Relaxed structures: Fd-3m LaPt2(111) on R-3m PdCoO2(0001)

1 cell of LaPt2(111) on 4 of PdCoO2(0001), with [1-10] along [1-210]; the film is strained by +2.1% and +2.1% in the plane and −1.7% along its normal. The learned potential PET-MAD placed the film on the substrate, for up to three pairs of terminations. DFT then relaxed up to 6 Å on each side of the interface, with the rest of the substrate held and the rest of the film rigid, and the same atoms of each slab alone.

The interface (8 Co, 6 La, 16 O, 8 Pd and 12 Pt atoms), relaxed in r2SCAN+rVV10:
50
Lattice="5.634 0 0 -2.817 4.8792 0 0 0 35.84" pbc="T T F"
Pd 0.01 0.014 6.528
Pd 2.827 0.014 6.528
Pd -1.399 2.454 6.528
Pd 1.418 2.454 6.528
O 2.815 0.003 8.593
O 5.632 0.003 8.593
O 1.406 2.442 8.593
O 4.223 2.442 8.593
Co 1.405 0.815 9.531
Co 4.223 0.815 9.531
Co -0.003 3.255 9.531
Co 2.814 3.255 9.531
O -0.002 1.629 10.487
O 2.815 1.629 10.487
O -1.411 4.068 10.487
O 1.406 4.068 10.487
Pd -0.006 1.624 12.474
Pd 2.818 1.624 12.474
Pd -1.411 4.065 12.482
Pd 1.406 4.069 12.474
O -0.011 1.62 14.482
O 2.82 1.62 14.482
O -1.413 4.065 14.496
O 1.404 4.072 14.482
Co 2.823 0.004 15.439
Co 5.618 0.004 15.44
Co 1.404 2.437 15.402
Co 4.221 2.425 15.439
O 4.22 0.812 16.435
O 1.403 0.853 16.469
O 0.033 3.228 16.464
O 2.775 3.23 16.469
La -1.403 4.057 18.184
La 1.406 2.435 18.546
Pt 4.218 0.811 18.564
Pt 5.615 0.002 20.742
Pt 4.222 2.428 20.748
Pt 0.001 4.877 20.748
La 1.396 2.437 22.27
Pt -1.427 4.069 22.935
La 4.211 0.811 23.423
Pt 1.393 0.814 25.109
Pt -0.016 3.249 25.102
Pt 2.809 3.25 25.11
La 4.204 0.815 26.795
Pt 1.391 2.439 27.261
La -1.429 4.071 28.472
Pt -0.05 1.613 29.382
Pt 2.833 1.615 29.385
Pt 1.389 4.112 29.38

The strained slab of Fd-3m LaPt2(111) alone (6 La and 12 Pt atoms), relaxed in r2SCAN+rVV10:
18
Lattice="5.634 0 0 -2.817 4.8792 0 0 0 25.6" pbc="T T F"
La -1.374 4.052 7.128
Pt 4.177 0.817 7.607
La 1.428 2.43 8.272
Pt -1.387 2.434 9.837
Pt -2.79 4.863 9.789
Pt 0.013 4.859 9.852
La 1.398 2.436 11.59
Pt -1.425 4.063 12.055
La 4.221 0.803 12.563
Pt 1.402 0.807 14.25
Pt -0.006 3.241 14.243
Pt 2.818 3.242 14.25
La 4.213 0.807 15.935
Pt 1.4 2.431 16.401
La -1.42 4.064 17.613
Pt -0.041 1.606 18.522
Pt 2.842 1.608 18.525
Pt 1.399 4.104 18.52

The interface (8 Co, 6 La, 16 O, 8 Pd and 12 Pt atoms), relaxed in r2SCAN+rVV10:
50
Lattice="5.634 0 0 -2.817 4.8792 0 0 0 38.4" pbc="T T F"
O 1.409 0.821 7.666
O 4.226 0.821 7.666
O 0.001 3.26 7.666
O 2.818 3.26 7.666
Co 0 1.634 8.532
Co 2.817 1.634 8.532
Co -1.409 4.073 8.532
Co 1.409 4.073 8.532
O 0.002 0.007 9.519
O 2.819 0.007 9.519
O -1.407 2.447 9.519
O 1.41 2.447 9.519
Pd 0.003 0.003 11.482
Pd 2.82 0.003 11.482
Pd -1.406 2.442 11.482
Pd 1.411 2.442 11.482
O 2.821 0.001 13.468
O -1.406 2.443 13.474
O 1.416 2.442 13.473
O -2.812 4.879 13.473
Co 1.411 0.816 14.431
Co 4.232 0.816 14.431
Co 0.005 3.252 14.431
Co 2.821 3.255 14.439
O 0.005 1.628 15.392
O 2.821 1.614 15.392
O -1.39 4.077 15.392
O 1.401 4.075 15.39
Pd 2.823 1.738 17.52
Pd -1.476 4.042 17.522
Pd 1.487 4.042 17.52
Pd 0.002 1.644 17.68
La 2.831 0.036 19.536
Pt 2.836 3.286 19.837
La 0.015 1.662 20.243
Pt 2.835 1.691 22.134
Pt -1.41 4.098 22.134
Pt 1.445 4.099 22.13
La 0.031 1.666 23.683
Pt 2.839 0.043 24.309
La 2.84 3.298 24.796
Pt 1.427 0.859 26.482
Pt 4.248 0.857 26.475
Pt 0.026 3.304 26.482
La 2.833 3.294 28.168
Pt 0.019 1.67 28.634
La 2.83 0.044 29.845
Pt 0.014 0.009 30.755
Pt -1.43 2.505 30.752
Pt 1.454 2.506 30.758

The interface (8 Co, 6 La, 16 O, 8 Pd and 12 Pt atoms), relaxed in r2SCAN+rVV10:
50
Lattice="5.634 0 0 -2.817 4.8792 0 0 0 38.4" pbc="T T F"
Pd 0.01 0.014 7.088
Pd 2.827 0.014 7.088
Pd -1.399 2.454 7.088
Pd 1.418 2.454 7.088
O 2.815 0.003 9.152
O 5.632 0.003 9.152
O 1.406 2.442 9.152
O 4.223 2.442 9.152
Co 1.405 0.815 10.091
Co 4.223 0.815 10.091
Co -0.003 3.255 10.091
Co 2.814 3.255 10.091
O -0.002 1.629 11.046
O 2.815 1.629 11.046
O -1.411 4.068 11.046
O 1.406 4.068 11.046
Pd -0.007 1.629 13.038
Pd 2.819 1.629 13.038
Pd -1.411 4.061 13.038
Pd 1.406 4.066 13.033
O -0.014 1.631 15.037
O 2.824 1.631 15.037
O -1.412 4.053 15.037
O 1.405 4.066 15.025
Co 1.404 2.443 15.974
Co 4.221 2.439 16.021
Co -0.001 4.877 15.974
Co 2.81 4.877 15.975
O 1.405 0.813 16.946
O 4.221 0.791 16.994
O 0.014 3.263 16.995
O 2.794 3.263 16.995
La 1.405 4.064 18.753
Pt 1.409 0.808 18.951
Pt -0.006 1.63 21.071
Pt 2.79 1.625 21.077
Pt -1.428 4.084 21.081
La 1.399 4.069 22.495
Pt 4.208 2.439 23.21
La 1.389 0.815 23.733
Pt 4.228 0.811 25.397
Pt 0 3.244 25.389
Pt 2.812 3.246 25.396
La 1.404 0.809 27.064
Pt 1.4 4.063 27.604
La 4.219 2.44 28.074
Pt 2.792 0.095 29.8
Pt 1.158 2.387 29.788
Pt 2.84 4.737 29.84
La 3.643 2.4 31.326

The strained slab of Fd-3m LaPt2(111) alone (6 La and 12 Pt atoms), relaxed in r2SCAN+rVV10:
18
Lattice="5.634 0 0 -2.817 4.8792 0 0 0 25.6" pbc="T T F"
Pt 1.453 0.775 6.578
La 1.132 4.223 6.896
Pt -0.044 1.627 8.725
Pt 2.755 1.667 8.771
Pt -1.454 4.087 8.777
La 1.376 4.076 10.33
Pt 4.202 2.438 10.908
La 1.376 0.818 11.423
Pt 4.213 0.816 13.108
Pt -0.015 3.249 13.1
Pt 2.797 3.251 13.107
La 1.39 0.814 14.775
Pt 1.385 4.068 15.314
La 4.204 2.445 15.785
Pt 2.777 0.1 17.511
Pt 1.143 2.392 17.499
Pt 2.825 4.742 17.551
La 3.628 2.405 19.037
